Relaxed surfaces of Y3TaN4 (Cmmm)

Miller indices refer to the conventional cell with roughly a = 6.8 Å, b = 9.5 Å, c = 3.4 Å. A slab's termination, or an adsorbate's site, needn't be the most stable one. Unless it was free, the lattice is the bulk crystal's, which may come from another functional.

A (201) slab (20 N, 5 Ta and 15 Y atoms), relaxed in r2SCAN+rVV10:
40
Lattice="6.6739 0 0 0.0207 6.6738 0 0 0 24.9653" pbc="T T F"
Y 5.01 1.646 7.704
Y 1.661 5.005 7.704
Y 1.704 1.699 7.846
N 6.525 3.466 7.765
N 3.486 6.514 7.765
N 6.573 6.552 7.805
N 3.439 3.428 7.86
Ta 4.973 4.958 8.049
N 4.976 4.96 10.05
Y 0.023 0.023 10.149
Y 3.325 0.025 10.14
N 4.906 1.779 10.065
Y 0.035 3.325 10.14
Ta 3.337 3.327 10.087
N 1.794 4.9 10.065
N 1.74 1.734 10.201
N 3.269 3.259 12.386
N 3.259 0.109 12.483
Ta 1.689 1.683 12.483
Y 5.026 1.683 12.483
N 0.119 3.258 12.483
Y 1.699 5.02 12.483
Y 5.036 5.02 12.483
N 0.108 0.108 12.579
Y 3.342 0.042 14.825
N 1.637 1.632 14.764
Y 0.052 3.342 14.825
Y 3.354 3.344 14.816
Ta 0.04 0.04 14.878
N 5.145 1.588 14.901
N 1.604 5.14 14.901
N 5.096 5.08 14.916
Ta 5.098 5.083 16.917
Y 1.673 1.668 17.12
N 6.633 6.613 17.106
N 3.499 3.488 17.161
N 6.586 3.527 17.2
N 3.547 6.575 17.2
Y 5.041 1.721 17.261
Y 1.736 5.035 17.261

A (150) slab (48 N, 12 Ta and 36 Y atoms), relaxed in r2SCAN+rVV10:
96
Lattice="6.6543 0 0 0 17.4337 0 0 0 26.1875" pbc="T T F"
Y 0 16.738 7.467
Y 1.661 8.521 7.719
N 1.62 15.374 8.19
N 5.033 15.372 8.193
N 0.11 7.146 8.399
N 3.222 7.147 8.404
Y 4.99 5.657 8.49
Y 1.662 5.449 8.602
Ta 3.318 14.262 8.778
Ta 0.008 14.032 8.911
N 3.351 3.912 9.024
N 5.019 12.69 9.027
N 6.629 3.921 9.054
N 1.641 12.72 9.058
Y 1.664 2.271 9.344
Y 4.991 2.316 9.309
N 0.005 0.53 9.41
Y 6.627 10.955 9.472
Y 3.334 11.051 9.46
N 1.687 9.201 9.888
N 4.978 9.221 10.014
N 3.329 0.776 10.143
Ta 3.413 7.808 10.32
Ta 6.598 7.755 10.348
Y 1.675 16.551 10.286
Y 4.976 16.559 10.274
N 3.326 14.833 10.647
N 4.995 6.284 10.723
N 6.653 14.794 10.727
N 1.647 6.23 10.782
Y 3.337 4.515 11.272
Y 6.641 4.495 11.277
Y 1.665 13.18 11.394
Y 4.987 13.184 11.393
N 1.637 2.728 11.671
N 5.012 2.723 11.684
N 3.324 11.611 11.845
N 0.005 11.61 11.876
Ta 3.338 1.303 12.139
Y 1.663 9.961 12.175
Y 4.997 9.99 12.232
Ta 6.65 1.319 12.292
N 3.337 8.326 12.495
N 6.65 8.317 12.496
N 1.657 17.23 12.523
N 4.985 17.224 12.522
Y 1.666 6.756 13.079
Y 4.993 6.761 13.108
Y 3.323 15.48 13.094
Y 6.651 15.471 13.093
N 0.01 5.19 13.693
N 3.323 5.2 13.692
N 1.658 13.727 13.665
N 4.984 13.72 13.665
Ta 3.322 12.197 13.896
Y 1.67 3.527 13.955
Y 4.99 3.556 14.013
Ta 0.01 12.214 14.049
N 3.332 1.907 14.311
N 6.651 1.905 14.342
N 1.684 10.793 14.504
N 4.964 10.789 14.517
Y 1.66 0.332 14.795
Y 4.992 0.337 14.793
Y 0.01 9.002 14.916
Y 3.314 9.022 14.91
N 4.974 7.287 15.405
N 1.668 7.232 15.464
N 6.653 16.118 15.54
N 3.325 16.157 15.46
Ta 3.271 5.762 15.84
Ta 0.086 5.709 15.867
Y 1.649 14.391 15.914
Y 5.002 14.399 15.902
N 0.002 12.741 16.045
N 1.65 4.296 16.174
N 5.014 4.316 16.3
Y 0.007 2.466 16.728
Y 3.3 2.561 16.716
Y 4.991 11.246 16.844
N 3.332 12.986 16.777
Y 1.664 11.201 16.879
N 4.968 0.796 17.129
N 3.302 9.595 17.133
N 1.692 0.826 17.16
N 0.023 9.604 17.164
Ta 3.335 16.918 17.276
Ta 6.646 16.688 17.409
Y 4.989 8.067 17.586
Y 1.663 7.859 17.697
N 3.437 6.37 17.788
N 6.55 6.369 17.784
N 1.706 15.578 17.994
N 4.947 15.576 17.998
Y 4.988 4.995 18.469
Y 3.327 14.212 18.721

A (311) slab (48 N, 12 Ta and 36 Y atoms), relaxed in r2SCAN+rVV10:
96
Lattice="6.6739 0 0 3.3152 17.3124 0 0 0 26.2316" pbc="T T F"
Y 4.973 3.915 7.594
Y 1.68 3.916 7.722
N 6.51 2.352 8.146
N 3.434 2.41 8.273
N 4.719 10.826 8.288
Y 6.619 9.691 8.476
Y 1.654 0.879 8.56
N 8.439 11.075 8.6
Ta 4.976 0.997 8.866
Ta 3.247 9.787 8.887
N 1.741 8.143 9.028
N 6.756 16.76 9.003
N 4.984 8.069 9.145
N 9.87 16.758 9.056
Y 3.339 6.516 9.3
Y 6.688 6.47 9.357
Y 8.315 15.09 9.41
Y 4.991 15.08 9.548
N 4.879 4.679 9.835
N 1.74 4.77 9.954
N 3.151 13.416 9.997
N 6.777 13.435 10.085
Y 4.992 11.931 10.249
Ta 8.252 12.024 10.308
Y 6.682 3.211 10.375
Ta 3.298 3.252 10.362
N 4.96 1.601 10.742
N 1.753 1.659 10.776
N 3.314 10.269 10.811
N 6.703 10.36 10.809
Y 6.639 17.287 11.339
Y 5.052 8.608 11.357
Y 8.297 8.606 11.354
Y 3.352 17.276 11.366
N 3.234 6.92 11.726
N 6.781 6.922 11.73
N 8.228 15.611 11.727
N 5.046 15.646 11.808
Ta 1.72 5.358 11.996
Y 5.025 5.443 12.141
Y 3.309 14.093 12.217
Ta 6.626 14.153 12.268
N 3.264 3.894 12.527
N 8.261 12.53 12.513
N 6.788 3.924 12.608
N 5.085 12.591 12.599
Y 1.681 2.215 13.132
Y 4.992 2.238 13.085
Y 3.359 10.89 13.147
Y 6.67 10.913 13.1
N 3.266 0.537 13.632
N 8.236 9.204 13.624
N 6.764 0.598 13.719
N 5.087 9.234 13.705
Ta 5.041 16.288 13.964
Y 8.358 16.348 14.015
Y 3.326 7.685 14.091
Ta 6.631 7.77 14.235
N 6.62 14.794 14.424
N 1.57 6.206 14.502
N 5.117 6.208 14.506
N 3.438 14.83 14.504
Y 3.299 4.52 14.874
Y 6.728 4.522 14.878
Y 5.028 13.154 14.892
Y 8.314 13.165 14.866
N 1.648 2.768 15.423
N 5.037 2.859 15.421
N 3.391 11.527 15.489
N 6.598 11.469 15.456
Ta 6.773 1.104 15.924
Ta 5.053 9.876 15.87
Y 8.343 9.917 15.857
Y 3.359 1.197 15.983
N 4.89 17.006 16.147
N 8.515 17.024 16.234
N 6.611 8.358 16.278
N 3.472 8.449 16.397
Y 6.675 15.361 16.684
Y 3.352 15.351 16.822
Y 5.012 6.611 16.931
Y 1.663 6.658 16.874
N 3.367 5.059 17.087
N 6.61 4.985 17.203
N 4.91 13.681 17.228
N 8.47 13.683 17.176
Ta 5.104 3.34 17.345
Ta 3.375 12.131 17.366
N 6.586 2.053 17.631
Y 6.697 12.249 17.672
Y 1.732 3.437 17.756
N 3.632 2.302 17.944
N 4.917 10.718 17.959
N 8.515 10.776 18.085
Y 6.671 9.212 18.51
Y 3.378 9.213 18.638

A (311) slab (24 N, 6 Ta and 18 Y atoms), relaxed in r2SCAN+rVV10 with the first 18 atoms held:
48
Lattice="6.6739 0 0 -1.6793 8.6562 0 0 0 26.2316" pbc="T T F"
Y 0.02 4.472 11.294
Y 3.356 4.472 11.294
N 1.583 2.761 11.779
N 5.106 2.823 11.872
Ta 0.03 1.262 12.205
Y 3.367 1.262 12.205
N -0.052 8.357 12.537
N 3.471 8.419 12.63
Y 1.698 6.708 13.116
Y 5.035 6.708 13.116
N -0.076 4.996 13.601
N 3.447 5.059 13.694
Y 1.708 3.497 14.027
Ta 5.045 3.497 14.027
N -0.031 1.936 14.359
N 3.492 1.999 14.452
Y 1.718 0.287 14.938
Y 5.055 0.287 14.938
Y 4.965 8.297 7.702
N 3.287 6.819 8.204
N 0.002 6.982 8.345
Y 4.974 5.27 8.523
Ta 1.533 5.776 8.79
N 0.286 4.145 8.997
N 3.416 3.782 9.121
Y 1.696 2.321 9.315
Y 4.997 2.14 9.521
N 0.115 0.565 9.944
N 3.193 0.579 9.997
Y 3.363 7.707 10.395
Ta 0.034 7.825 10.357
N 1.613 6.173 10.745
N 5.082 6.134 10.796
N 4.974 7.209 15.494
N 1.73 7.323 15.472
Ta 3.488 5.596 15.86
Y 0.012 5.659 15.891
N 4.938 4.137 16.149
N 1.855 4.22 16.409
Y 0.03 2.464 16.762
Y 3.415 2.481 16.876
N 1.875 0.725 17.168
N 4.989 0.761 17.253
Ta 1.728 7.952 17.337
N 3.244 6.464 17.8
Y 5.071 7.837 17.772
N 0.389 6.616 18.068
Y 1.805 5.079 18.609

A (111) slab (32 N, 8 Ta and 24 Y atoms), relaxed in r2SCAN+rVV10:
64
Lattice="6.6739 0 0 -3.2761 11.0973 0 0 0 26.6693" pbc="T T F"
Y 1.821 5.874 7.637
Y 6.484 0.267 7.721
N 4.842 1.683 8.446
N 1.609 1.633 8.469
N 0.335 7.233 8.51
N 3.141 7.26 8.517
Y -1.587 8.475 8.887
Ta 3.174 2.665 9.053
Y -0.138 3.143 9.065
Ta 1.694 8.52 9.336
N 1.731 4.496 9.581
N 3.337 10.039 9.74
N 0.138 9.852 9.79
N 5.043 4.426 10.103
Y 1.63 0.366 10.449
Y 3.422 5.97 10.428
Y 4.93 0.456 10.469
Y 0.019 6.05 10.491
N 3.325 2.075 11.064
N -0.148 2.126 11.222
N -1.758 7.644 11.166
N 1.798 7.649 11.195
Ta 3.358 9.089 11.814
Y 1.675 3.512 11.868
Ta 5.051 3.567 11.933
Y -0.022 9.053 11.968
N 3.45 4.917 12.589
N 1.799 10.487 12.566
N -0.086 4.902 12.67
N -1.736 10.444 12.669
Y -0.014 0.955 13.316
Y 3.295 0.98 13.315
Y 1.702 6.528 13.354
Y -1.663 6.553 13.353
N 5.082 2.605 13.999
N 3.456 8.161 14
N 1.547 2.59 14.08
N -0.078 8.118 14.104
Ta -0.054 3.94 14.737
Y 1.743 9.552 14.701
Y 3.322 3.995 14.801
Ta -1.637 9.516 14.856
N -1.529 5.382 15.447
N -3.195 10.961 15.504
N -0.078 10.956 15.474
N 1.672 5.433 15.605
Y 1.574 1.537 16.241
Y 4.978 1.457 16.178
Y 0.067 7.051 16.201
Y 3.367 7.141 16.22
N -0.046 3.081 16.567
N -1.616 8.565 16.929
N 1.582 8.753 16.88
N 3.266 3.011 17.088
Ta 0.027 10.085 17.334
Y 5.135 4.364 17.604
Ta 1.823 4.843 17.616
Y 3.308 10.13 17.782
N 1.856 0.247 18.153
N 4.662 0.274 18.16
N 0.155 5.825 18.224
N 3.388 5.874 18.2
Y -1.487 7.24 18.948
Y 3.176 1.633 19.032

A (110) slab (24 N, 6 Ta and 18 Y atoms), relaxed in r2SCAN+rVV10 with the first 20 atoms held:
48
Lattice="3.3271 0 0 0 11.5708 0 0 0 31.7043" pbc="T T F"
Y 0 0 13.118
Y 1.664 2.893 13.118
Y 0 5.785 13.118
Y 1.664 8.678 13.118
N 0 2.046 14.576
N 1.664 4.724 14.608
N 0 7.831 14.576
N 1.664 10.509 14.608
Y 1.664 0.945 15.852
Ta 0 3.837 15.852
Y 1.664 6.73 15.852
Ta 0 9.623 15.852
N 1.664 2.951 17.096
N 0 5.629 17.129
N 1.664 8.737 17.096
N 0 11.415 17.129
Y 0 1.89 18.586
Y 1.664 4.782 18.586
Y 0 7.675 18.586
Y 1.664 10.568 18.586
Y 0 3.677 7.825
Y 1.664 6.815 7.792
N 0 5.868 9.029
N 1.664 2.836 9.198
N 0 0.289 9.288
N 1.664 8.387 9.334
Y 1.664 10.593 10.083
Ta 0 1.83 10.327
Y 1.664 4.828 10.434
Ta 0 7.726 10.451
N 0 9.523 11.61
N 1.664 1.009 11.659
N 1.664 6.817 11.698
N 0 3.822 11.756
N 1.664 0.899 19.973
N 0 3.925 19.981
N 0 9.572 19.993
N 1.664 6.623 20.104
Y 1.664 2.837 21.261
Ta 0 5.69 21.343
Y 1.664 8.687 21.438
Ta 0 0.065 21.517
N 1.664 10.827 22.246
N 0 1.794 22.479
N 1.664 4.781 22.569
N 0 7.366 22.631
Y 0 3.576 23.881
Y 1.664 6.558 23.996

A (150) slab (24 N, 6 Ta and 18 Y atoms), relaxed in r2SCAN+rVV10 with the first 19 atoms held:
48
Lattice="3.3271 0 0 0 17.4337 0 0 0 25.693" pbc="T T F"
N 1.664 6.267 10.785
Y 0 4.506 11.279
Y 1.664 13.222 11.279
N 1.664 2.744 11.774
N 0 11.648 11.883
Ta 0 1.273 12.186
Y 1.664 9.99 12.186
N 0 8.332 12.49
N 1.664 17.237 12.599
Y 1.664 6.758 13.094
Y 0 15.475 13.094
N 1.664 13.714 13.588
N 0 5.184 13.697
Y 1.664 3.526 14.001
Ta 0 12.243 14.001
N 0 1.868 14.305
N 1.664 10.773 14.414
Y 1.664 0.294 14.908
Y 0 9.011 14.908
Y 0 17.063 7.604
Y 1.664 8.635 7.684
N 1.664 15.544 8.142
N 0 7.185 8.29
Y 1.664 5.498 8.593
Ta 0 14.23 8.822
N 1.664 12.791 8.958
N 0 3.944 9.065
Y 1.664 2.287 9.382
Y 0 11.096 9.404
N 1.664 9.228 9.897
N 0 0.694 10.017
Ta 0 7.791 10.376
Y 1.664 16.538 10.38
N 0 14.823 10.733
N 1.664 7.253 15.435
N 0 16.115 15.518
Ta 0 5.749 15.961
N 0 12.742 16.044
Y 1.664 14.404 15.969
N 1.664 4.265 16.225
Y 1.664 11.19 16.735
Y 0 2.615 16.769
N 0 9.625 17.126
N 1.664 0.958 17.17
Ta 0 16.765 17.435
N 0 6.437 17.717
Y 1.664 7.903 17.682
N 1.664 15.765 17.904
